Relaxed surfaces of Sc2BiTe (Pbcm)

Miller indices refer to the conventional cell with roughly a = 8.5 Å, b = 7.3 Å, c = 6.9 Å. A slab's termination, or an adsorbate's site, needn't be the most stable one. Unless it was free, the lattice is the bulk crystal's, which may come from another functional.

A (010) slab (8 Bi, 16 Sc and 8 Te atoms), relaxed in r2SCAN:
32
Lattice="6.8745 0 0 0 8.4854 0 0 0 28.3612" pbc="T T F"
Bi 1.719 7.414 7.39
Te 1.719 3.188 7.481
Sc 0.128 1.029 8.767
Sc 3.309 1.029 8.767
Sc 0.136 5.334 8.78
Sc 3.301 5.334 8.78
Te 5.156 3.192 9.816
Bi 5.156 7.418 9.817
Bi 1.719 1.069 11.208
Te 1.719 5.295 11.211
Sc 3.457 3.179 12.346
Sc 6.854 3.179 12.346
Sc 3.46 7.431 12.354
Sc 6.852 7.431 12.354
Bi 5.156 1.073 13.572
Te 5.156 5.293 13.565
Te 1.719 3.192 14.796
Bi 1.719 7.412 14.789
Sc 0.022 1.054 16.007
Sc 3.415 1.054 16.007
Sc 0.02 5.306 16.015
Sc 3.417 5.306 16.015
Te 5.156 3.19 17.15
Bi 5.156 7.416 17.153
Bi 1.719 1.067 18.544
Te 1.719 5.294 18.545
Sc 3.574 3.152 19.582
Sc 6.738 3.152 19.582
Sc 3.566 7.457 19.594
Sc 6.746 7.457 19.594
Te 5.156 5.297 20.881
Bi 5.156 1.071 20.972

A (210) slab (12 Bi, 24 Sc and 12 Te atoms), relaxed in r2SCAN:
48
Lattice="6.8745 0 0 0 16.9571 0 0 0 24.7162" pbc="T T F"
Bi 5.156 9.508 7.399
Bi 5.156 13.773 7.396
Te 5.156 1.098 7.478
Te 5.156 5.303 7.505
Sc 3.554 3.174 8.815
Sc 6.757 3.174 8.815
Sc 3.579 7.461 8.812
Sc 6.733 7.461 8.812
Sc 3.577 11.656 8.752
Sc 6.735 11.656 8.752
Sc 3.557 15.863 8.769
Sc 6.755 15.863 8.769
Bi 1.719 1.048 9.798
Te 1.719 5.328 9.84
Bi 1.719 13.749 9.819
Te 1.719 9.548 9.868
Bi 5.156 3.19 11.233
Te 5.156 7.436 11.226
Te 5.156 11.646 11.199
Bi 5.156 15.874 11.213
Sc 3.438 1.043 12.344
Sc 6.874 1.043 12.344
Sc 0.001 5.313 12.372
Sc 3.436 5.313 12.372
Sc 3.438 9.554 12.365
Sc 6.874 9.554 12.365
Sc 0.001 13.759 12.351
Sc 3.436 13.759 12.351
Bi 1.719 3.166 13.483
Bi 1.719 7.439 13.503
Te 1.719 11.666 13.517
Te 1.719 15.877 13.49
Te 5.156 13.764 14.848
Te 5.156 1.028 14.876
Bi 5.156 5.308 14.918
Bi 5.156 9.563 14.897
Sc 0.117 3.181 15.901
Sc 3.32 3.181 15.901
Sc 0.12 7.45 15.947
Sc 3.317 7.45 15.947
Sc 0.141 15.852 15.904
Sc 3.296 15.852 15.904
Sc 0.139 11.656 15.964
Sc 3.298 11.656 15.964
Te 1.719 1.053 17.211
Te 1.719 5.258 17.238
Bi 1.719 9.54 17.32
Bi 1.719 13.804 17.317

A (100) slab (8 Bi, 16 Sc and 8 Te atoms), relaxed in r2SCAN:
32
Lattice="6.8745 0 0 0 7.3407 0 0 0 29.7692" pbc="T T F"
Te 1.719 4.106 7.285
Te 5.156 6.905 7.285
Sc 0 1.835 7.816
Sc 3.437 1.835 7.816
Sc 0 5.505 9.407
Sc 3.437 5.505 9.407
Bi 1.719 0.543 9.703
Bi 5.156 3.128 9.703
Bi 1.719 4.304 11.646
Bi 5.156 6.707 11.646
Sc 0 1.835 11.783
Sc 3.437 1.835 11.783
Sc 0 5.505 13.774
Sc 3.437 5.505 13.774
Te 1.719 0.607 13.877
Te 5.156 3.063 13.877
Te 1.719 4.278 15.892
Te 5.156 6.733 15.892
Sc 0 1.835 15.995
Sc 3.437 1.835 15.995
Sc 0 5.505 17.987
Sc 3.437 5.505 17.987
Bi 1.719 0.634 18.123
Bi 5.156 3.036 18.123
Bi 1.719 4.213 20.066
Bi 5.156 6.798 20.066
Sc 0 1.835 20.363
Sc 3.437 1.835 20.363
Sc 0 5.505 21.953
Sc 3.437 5.505 21.953
Te 1.719 0.435 22.484
Te 5.156 3.235 22.484

A (230) slab (20 Bi, 40 Sc and 20 Te atoms), relaxed in r2SCAN:
80
Lattice="6.8745 0 0 0 29.3863 0 0 0 25.5143" pbc="T T F"
Bi 1.719 4.939 7.36
Te 5.156 9.573 7.402
Bi 1.719 27.009 7.418
Te 5.156 2.221 7.466
Sc 0.013 7.255 7.897
Sc 3.425 7.255 7.897
Sc 0.036 29.342 7.957
Sc 3.401 29.342 7.957
Bi 1.719 16.058 9.26
Te 5.156 13.336 9.354
Te 5.156 20.697 9.352
Sc 0.014 3.636 9.483
Sc 3.423 3.636 9.483
Te 1.719 23.366 9.459
Sc 3.578 10.9 9.614
Sc 6.734 10.9 9.614
Bi 1.719 8.611 9.749
Sc 0.152 25.803 9.736
Sc 3.285 25.803 9.736
Te 1.719 1.281 9.814
Bi 5.156 5.982 9.79
Sc 0.01 18.381 9.799
Sc 3.427 18.381 9.799
Bi 5.156 28.066 9.814
Sc 0.029 14.672 11.349
Sc 3.408 14.672 11.349
Te 1.719 12.248 11.501
Sc 3.459 22.099 11.465
Sc 6.853 22.099 11.465
Bi 5.156 17.031 11.635
Bi 5.156 9.694 11.734
Bi 1.719 19.713 11.67
Te 5.156 24.515 11.712
Sc 3.447 0.043 11.838
Sc 6.865 0.043 11.838
Te 5.156 2.51 11.807
Sc 0.01 7.237 11.849
Sc 3.427 7.237 11.849
Te 1.719 4.806 11.86
Bi 1.719 26.96 11.931
Bi 5.156 20.795 13.583
Sc 3.448 11.131 13.665
Sc 6.864 11.131 13.665
Te 5.156 13.562 13.654
Te 1.719 15.859 13.707
Sc 0.01 18.325 13.677
Sc 3.427 18.325 13.677
Bi 1.719 8.675 13.78
Te 1.719 23.239 13.802
Bi 5.156 28.042 13.844
Bi 1.719 1.337 13.879
Te 5.156 6.12 14.013
Sc 0.021 25.656 14.049
Sc 3.416 25.656 14.049
Sc 3.466 3.697 14.165
Sc 6.845 3.697 14.165
Bi 1.719 12.386 15.724
Te 5.156 17.087 15.7
Bi 1.719 19.689 15.7
Sc 3.447 29.373 15.715
Sc 6.865 29.373 15.715
Bi 5.156 9.757 15.766
Sc 3.589 21.951 15.778
Sc 6.723 21.951 15.778
Sc 0.14 7.468 15.9
Sc 3.297 7.468 15.9
Sc 3.452 14.733 16.031
Sc 6.86 14.733 16.031
Te 5.156 24.388 16.055
Te 1.719 5.032 16.16
Te 1.719 27.057 16.162
Bi 5.156 2.311 16.254
Sc 3.45 11.114 17.617
Sc 6.862 11.114 17.617
Sc 3.474 18.412 17.557
Sc 6.838 18.412 17.557
Te 1.719 16.147 18.048
Te 1.719 8.795 18.112
Bi 5.156 20.746 18.096
Bi 5.156 13.429 18.154

A (211) slab (16 Bi, 32 Sc and 16 Te atoms), relaxed in r2SCAN:
64
Lattice="10.057 0 0 -0.6589 13.1419 0 0 0 27.8474" pbc="T T F"
Sc 6.25 0.871 7.949
Sc 3.498 4.261 7.919
Bi 8.247 2.66 8.632
Bi 5.581 5.941 8.635
Te 2.858 9.124 8.783
Te 0.188 12.419 8.751
Sc 1.034 2.191 9.236
Bi 1.254 5.259 9.214
Sc 3.064 11.974 9.243
Bi 3.967 1.824 9.277
Sc 8.435 5.601 9.302
Te 8.644 8.475 9.344
Sc 5.737 8.782 9.326
Te 6.062 11.662 9.311
Sc 8.781 0.293 10.624
Sc 6.083 3.604 10.646
Sc 3.407 6.853 10.638
Sc 0.701 10.161 10.588
Bi 0.747 1.986 12.09
Te 8.113 5.266 12.102
Te 5.421 8.527 12.117
Bi 2.759 11.817 12.09
Sc 1.037 4.949 12.248
Sc 3.722 1.655 12.341
Sc 8.403 8.239 12.296
Sc 5.736 11.524 12.329
Bi 6.679 1.346 12.547
Te 1.308 7.895 12.531
Bi 8.697 11.185 12.539
Te 3.988 4.62 12.573
Sc 8.717 3.029 13.907
Sc 6.039 6.281 13.941
Sc 3.355 9.578 13.937
Sc 0.685 12.874 13.91
Te 3.391 1.416 15.316
Te 0.711 4.691 15.274
Bi 8.078 7.964 15.301
Bi 5.401 11.268 15.308
Sc 0.977 7.656 15.506
Sc 8.361 10.928 15.518
Sc 6.354 1.071 15.551
Sc 3.662 4.361 15.6
Te 9.335 0.783 15.731
Te 6.643 4.044 15.745
Bi 3.952 7.324 15.758
Bi 1.281 10.635 15.757
Sc 1.292 2.457 17.209
Sc 8.673 5.707 17.202
Sc 5.975 9.017 17.223
Sc 3.339 12.291 17.259
Sc 9.019 0.528 18.522
Te 6.112 0.835 18.503
Sc 6.321 3.709 18.546
Te 8.035 10.791 18.536
Bi 3.445 4.052 18.634
Sc 3.665 7.12 18.611
Bi 0.732 7.486 18.57
Sc 0.976 10.478 18.605
Te 1.841 0.186 19.064
Te 3.852 10.033 19.097
Bi 9.175 3.369 19.213
Bi 6.509 6.65 19.215
Sc 1.201 5.049 19.928
Sc 8.506 8.439 19.898

A (011) slab (12 Bi, 24 Sc and 12 Te atoms), relaxed in r2SCAN:
48
Lattice="8.4854 0 0 0 10.057 0 0 0 28.2854" pbc="T T F"
Bi 7.382 1.753 7.309
Te 3.199 1.867 7.448
Sc 0.962 3.766 7.975
Sc 5.381 3.798 8.009
Bi 7.41 6.05 7.985
Te 3.192 6.059 8.122
Sc 7.386 8.995 8.147
Sc 3.222 9.034 8.167
Bi 1.07 9.35 10.019
Te 5.296 9.355 10.064
Sc 7.411 1.392 10.347
Sc 1.024 6.362 10.254
Sc 5.326 6.379 10.256
Sc 3.199 1.383 10.381
Bi 1.063 3.424 10.83
Te 5.302 3.435 10.85
Te 3.191 6.638 12.403
Bi 7.415 6.633 12.411
Sc 3.162 3.692 12.899
Sc 7.444 3.685 12.913
Sc 1.051 8.676 12.941
Sc 5.309 8.672 12.951
Te 3.193 0.716 13.311
Bi 7.413 0.714 13.28
Bi 1.073 3.985 15.006
Te 5.293 3.983 14.975
Sc 3.176 6.084 15.335
Sc 7.434 6.08 15.344
Sc 1.041 1.014 15.372
Sc 5.324 1.007 15.387
Bi 1.07 8.123 15.874
Te 5.294 8.118 15.883
Te 3.183 1.264 17.436
Bi 7.423 1.275 17.455
Sc 1.075 3.307 17.939
Sc 5.287 3.316 17.904
Sc 3.159 8.377 18.029
Sc 7.461 8.394 18.032
Te 3.189 5.401 18.221
Bi 7.416 5.406 18.267
Sc 5.263 5.722 20.119
Sc 1.099 5.761 20.138
Te 5.293 8.697 20.164
Sc 3.105 0.901 20.277
Sc 7.524 0.933 20.31
Bi 1.075 8.706 20.3
Te 5.287 2.832 20.837
Bi 1.103 2.946 20.976
